Relaxed structures: Fm-3m NaBr(110) on P63mc CdS(11-20)

6 cells of NaBr(110) on 3 of CdS(11-20), with [1-1-2] along [1-100]; the film is strained by −0.4% and −0.6% in the plane and +0.4% along its normal. The learned potential PET-MAD placed the film on the substrate, for up to three pairs of terminations. DFT then relaxed up to 6 Å on each side of the interface, with the rest of the substrate held and the rest of the film rigid, and the same atoms of each slab alone.

The interface (54 Br, 54 Cd, 54 Na and 54 S atoms), relaxed in r2SCAN+rVV10:
216
Lattice="0 7.1867 0 -20.2823 0 0 0 0 50.4" pbc="T T F"
S -19.54 2.268 7.27
S -12.779 2.268 7.27
S -6.018 2.268 7.27
S -16.159 4.918 7.274
S -9.399 4.918 7.274
S -2.638 4.918 7.274
Cd -17.235 2.802 7.889
Cd -10.474 2.802 7.889
Cd -3.713 2.802 7.889
Cd -13.854 4.382 7.888
Cd -7.093 4.382 7.888
Cd -0.332 4.382 7.888
Cd -13.53 1.165 9.392
Cd -6.769 1.165 9.392
Cd -0.008 1.165 9.392
Cd -16.911 6.02 9.395
Cd -10.15 6.02 9.395
Cd -3.39 6.02 9.395
S -16.096 1.238 9.492
S -9.335 1.238 9.492
S -2.574 1.238 9.492
S -19.477 5.948 9.491
S -12.716 5.948 9.491
S -5.955 5.948 9.491
S -19.473 2.373 11.513
S -12.713 2.373 11.513
S -5.952 2.373 11.513
S -16.093 4.813 11.515
S -9.332 4.813 11.515
S -2.571 4.813 11.515
Cd -16.926 2.417 11.585
Cd -10.165 2.417 11.585
Cd -3.404 2.417 11.585
Cd -13.544 4.767 11.585
Cd -6.784 4.767 11.585
Cd -0.023 4.767 11.585
Cd -20.28 1.198 13.61
S -16.059 1.198 13.61
Cd -13.519 1.198 13.61
S -9.299 1.198 13.61
Cd -6.758 1.198 13.61
S -2.538 1.198 13.61
S -19.44 5.989 13.61
Cd -16.899 5.989 13.61
S -12.679 5.989 13.61
Cd -10.138 5.989 13.61
S -5.918 5.989 13.61
Cd -3.378 5.989 13.61
S -19.44 2.396 15.685
Cd -16.899 2.396 15.685
S -12.679 2.396 15.685
Cd -10.138 2.396 15.685
S -5.918 2.396 15.685
Cd -3.378 2.396 15.685
Cd -20.28 4.791 15.685
S -16.059 4.791 15.685
Cd -13.519 4.791 15.685
S -9.299 4.791 15.685
Cd -6.758 4.791 15.685
S -2.538 4.791 15.685
Cd -20.28 1.198 17.76
S -16.059 1.198 17.76
Cd -13.519 1.198 17.76
S -9.299 1.198 17.76
Cd -6.758 1.198 17.76
S -2.538 1.198 17.76
S -19.44 5.989 17.76
Cd -16.899 5.989 17.76
S -12.679 5.989 17.76
Cd -10.138 5.989 17.76
S -5.918 5.989 17.76
Cd -3.378 5.989 17.76
S -5.958 2.433 19.848
Cd -3.422 2.362 19.79
Cd -10.158 2.502 19.761
Cd -20.24 4.671 19.79
S -2.504 4.717 19.777
Cd -13.551 4.809 19.808
Cd -6.796 4.807 19.792
S -19.404 2.265 19.864
Cd -16.859 2.351 19.869
S -12.704 2.419 19.852
S -16.085 4.777 19.863
S -9.328 4.904 19.869
S -2.509 0.99 21.75
S -5.87 6.213 21.667
Cd -20.238 0.89 21.837
S -12.678 6.102 21.834
Cd -10.127 6.308 21.837
S -16.023 1.142 21.949
Cd -3.366 5.801 21.926
Cd -13.476 1.332 22.039
Cd -6.819 1.367 22.038
S -9.356 1.532 21.961
S -19.406 5.668 21.978
Cd -16.86 5.913 22.017
Cd -3.768 2.41 23.306
Cd -6.836 4.935 23.566
Cd -10.246 3.147 23.715
Cd -0.122 4.104 23.723
Cd -13.608 4.779 23.703
Cd -17.058 2.473 23.84
S -2.563 4.479 23.895
S -19.451 1.803 24.003
S -9.284 5.4 23.988
S -12.646 2.477 24.14
S -6.074 2.626 24.096
S -16.093 4.77 24.165
Br -5.816 6.637 25.492
Br -16.123 1.297 26.249
Br -12.806 5.812 26.243
Na -11.351 0.982 26.286
Na -4.098 4.442 26.257
Na -17.578 6.115 26.253
Na -0.609 1.608 26.445
Na -14.449 3.495 26.444
Br -9.397 2.953 26.499
Br -19.497 4.16 26.488
Na -8.087 5.497 26.558
Br -2.285 6.619 26.602
Br -2.639 2.722 28.343
Na -4.277 0.105 28.381
Na -17.786 2.573 28.414
Na -11.119 4.596 28.397
Na -14.461 7.159 28.407
Br -19.327 0.229 28.486
Br -12.802 2.286 28.473
Br -6.078 4.608 28.543
Br -16.079 4.842 28.457
Na -0.905 5.109 28.531
Br -9.484 6.986 28.486
Na -7.732 2.208 28.59
Br -5.984 1.129 30.518
Br -16.1 1.234 30.535
Na -0.931 1.316 30.459
Br -12.762 5.943 30.517
Na -11.101 1.133 30.57
Br -9.422 3.516 30.57
Na -14.452 3.594 30.576
Na -4.269 3.633 30.554
Br -19.5 3.688 30.553
Na -7.707 5.909 30.568
Na -17.804 6.058 30.557
Br -2.631 6.102 30.603
Br -19.517 0.01 32.646
Na -14.447 0.01 32.646
Br -9.376 0.01 32.646
Na -4.306 0.01 32.646
Na -17.827 2.406 32.646
Br -12.756 2.406 32.646
Na -7.686 2.406 32.646
Br -2.615 2.406 32.646
Br -16.137 4.802 32.646
Na -11.066 4.802 32.646
Br -5.996 4.802 32.646
Na -0.925 4.802 32.646
Br -16.137 1.208 34.737
Na -11.066 1.208 34.737
Br -5.996 1.208 34.737
Na -0.925 1.208 34.737
Br -19.517 3.604 34.737
Na -14.447 3.604 34.737
Br -9.376 3.604 34.737
Na -4.306 3.604 34.737
Na -17.827 5.999 34.737
Br -12.756 5.999 34.737
Na -7.686 5.999 34.737
Br -2.615 5.999 34.737
Br -19.517 0.01 36.829
Na -14.447 0.01 36.829
Br -9.376 0.01 36.829
Na -4.306 0.01 36.829
Na -17.827 2.406 36.829
Br -12.756 2.406 36.829
Na -7.686 2.406 36.829
Br -2.615 2.406 36.829
Br -16.137 4.802 36.829
Na -11.066 4.802 36.829
Br -5.996 4.802 36.829
Na -0.925 4.802 36.829
Br -16.136 1.209 38.939
Na -11.069 1.21 38.887
Br -5.994 1.209 38.939
Na -0.928 1.21 38.887
Br -19.516 3.604 38.939
Na -14.45 3.606 38.887
Br -9.375 3.604 38.939
Na -4.309 3.606 38.887
Na -17.83 6.001 38.887
Br -12.755 6 38.939
Na -7.689 6.001 38.887
Br -2.614 6 38.939
Br -19.517 0.015 40.976
Br -9.376 0.015 40.976
Br -12.757 2.411 40.976
Br -2.615 2.411 40.976
Br -16.137 4.807 40.976
Br -5.996 4.807 40.976
Na -14.441 0.015 41.104
Na -4.3 0.015 41.104
Na -17.821 2.41 41.104
Na -7.68 2.41 41.104
Na -11.06 4.806 41.104
Na -0.919 4.806 41.104
Na -11.069 1.216 42.919
Na -0.928 1.216 42.919
Na -14.449 3.612 42.919
Na -4.308 3.612 42.919
Na -17.83 6.007 42.919
Na -7.688 6.007 42.919
Br -16.132 1.209 43.15
Br -5.991 1.209 43.15
Br -19.513 3.605 43.15
Br -9.371 3.605 43.15
Br -12.752 6 43.15
Br -2.611 6 43.15

The strained slab of Fm-3m NaBr(110) alone (54 Br and 54 Na atoms), relaxed in r2SCAN+rVV10:
108
Lattice="0 7.1867 0 -20.2823 0 0 0 0 30.24" pbc="T T F"
Br -16.122 1.194 6.711
Br -5.983 1.199 6.705
Br -19.503 3.592 6.713
Br -9.365 3.59 6.71
Br -12.741 5.989 6.71
Br -2.6 5.985 6.709
Na -11.065 1.203 6.935
Na -0.922 1.202 6.937
Na -14.444 3.602 6.934
Na -4.299 3.594 6.933
Na -17.827 5.994 6.933
Na -7.697 5.986 6.936
Na -4.296 0.001 8.74
Na -17.809 2.393 8.747
Na -7.667 2.395 8.748
Na -11.05 4.792 8.747
Na -0.913 4.793 8.749
Na -14.429 7.185 8.748
Br -19.51 0.005 8.883
Br -9.371 0.007 8.884
Br -12.751 2.402 8.882
Br -2.609 2.398 8.882
Br -16.131 4.796 8.881
Br -5.988 4.797 8.879
Br -16.127 1.201 10.926
Br -5.987 1.202 10.928
Br -19.505 3.596 10.928
Br -9.363 3.595 10.923
Br -12.747 5.992 10.926
Br -2.607 5.99 10.928
Na -11.059 1.205 10.977
Na -0.916 1.206 10.976
Na -14.441 3.598 10.976
Na -4.299 3.598 10.974
Na -17.819 5.995 10.976
Na -7.678 5.992 10.977
Br -19.508 0.004 13.032
Na -14.437 0.004 13.032
Br -9.367 0.004 13.032
Na -4.296 0.004 13.032
Na -17.817 2.399 13.032
Br -12.747 2.399 13.032
Na -7.676 2.399 13.032
Br -2.606 2.399 13.032
Br -16.127 4.795 13.032
Na -11.057 4.795 13.032
Br -5.986 4.795 13.032
Na -0.916 4.795 13.032
Br -16.127 1.202 15.123
Na -11.057 1.202 15.123
Br -5.986 1.202 15.123
Na -0.916 1.202 15.123
Br -19.508 3.597 15.123
Na -14.437 3.597 15.123
Br -9.367 3.597 15.123
Na -4.296 3.597 15.123
Na -17.817 5.993 15.123
Br -12.747 5.993 15.123
Na -7.676 5.993 15.123
Br -2.606 5.993 15.123
Br -19.508 0.004 17.214
Na -14.437 0.004 17.214
Br -9.367 0.004 17.214
Na -4.296 0.004 17.214
Na -17.817 2.399 17.214
Br -12.747 2.399 17.214
Na -7.676 2.399 17.214
Br -2.606 2.399 17.214
Br -16.127 4.795 17.214
Na -11.057 4.795 17.214
Br -5.986 4.795 17.214
Na -0.916 4.795 17.214
Br -16.126 1.202 19.324
Na -11.06 1.203 19.272
Br -5.985 1.202 19.324
Na -0.919 1.203 19.272
Br -19.506 3.598 19.324
Na -14.44 3.599 19.272
Br -9.365 3.598 19.324
Na -4.299 3.599 19.272
Na -17.821 5.994 19.272
Br -12.746 5.993 19.324
Na -7.679 5.994 19.272
Br -2.605 5.993 19.324
Br -19.508 0.009 21.362
Br -9.367 0.009 21.362
Br -12.747 2.404 21.362
Br -2.606 2.404 21.362
Br -16.128 4.8 21.362
Br -5.986 4.8 21.362
Na -14.431 0.008 21.49
Na -4.29 0.008 21.49
Na -17.812 2.403 21.49
Na -7.67 2.403 21.49
Na -11.051 4.799 21.49
Na -0.91 4.799 21.49
Na -11.059 1.209 23.305
Na -0.918 1.209 23.305
Na -14.44 3.605 23.305
Na -4.298 3.605 23.305
Na -17.82 6 23.305
Na -7.679 6 23.305
Br -16.123 1.203 23.535
Br -5.982 1.203 23.535
Br -19.503 3.598 23.535
Br -9.362 3.598 23.535
Br -12.742 5.994 23.535
Br -2.601 5.994 23.535
